Relaxed structures from a DFT study of the gas-phase silylation RuOF4 + Si2H6 → RuO(SiH3)F3 + SiH3F

They can include metastable forms and fragments. Learned potentials proposed many of the starting structures.

A free molecule (3 F, 3 H, 1 O, 1 Ru and 1 Si atoms, singlet), relaxed in ωB97X-D3(BJ):
9
pbc="F F F"
Ru -0.357 1.036 0.213
F 0.658 0.651 1.743
F 0.877 2.395 0.044
F -0.235 1.043 -1.659
O -1.899 1.087 0.624
Si 0.161 -1.287 -0.19
H 1.587 -1.184 -0.557
H -0.081 -2.007 1.076
H -0.711 -1.735 -1.294
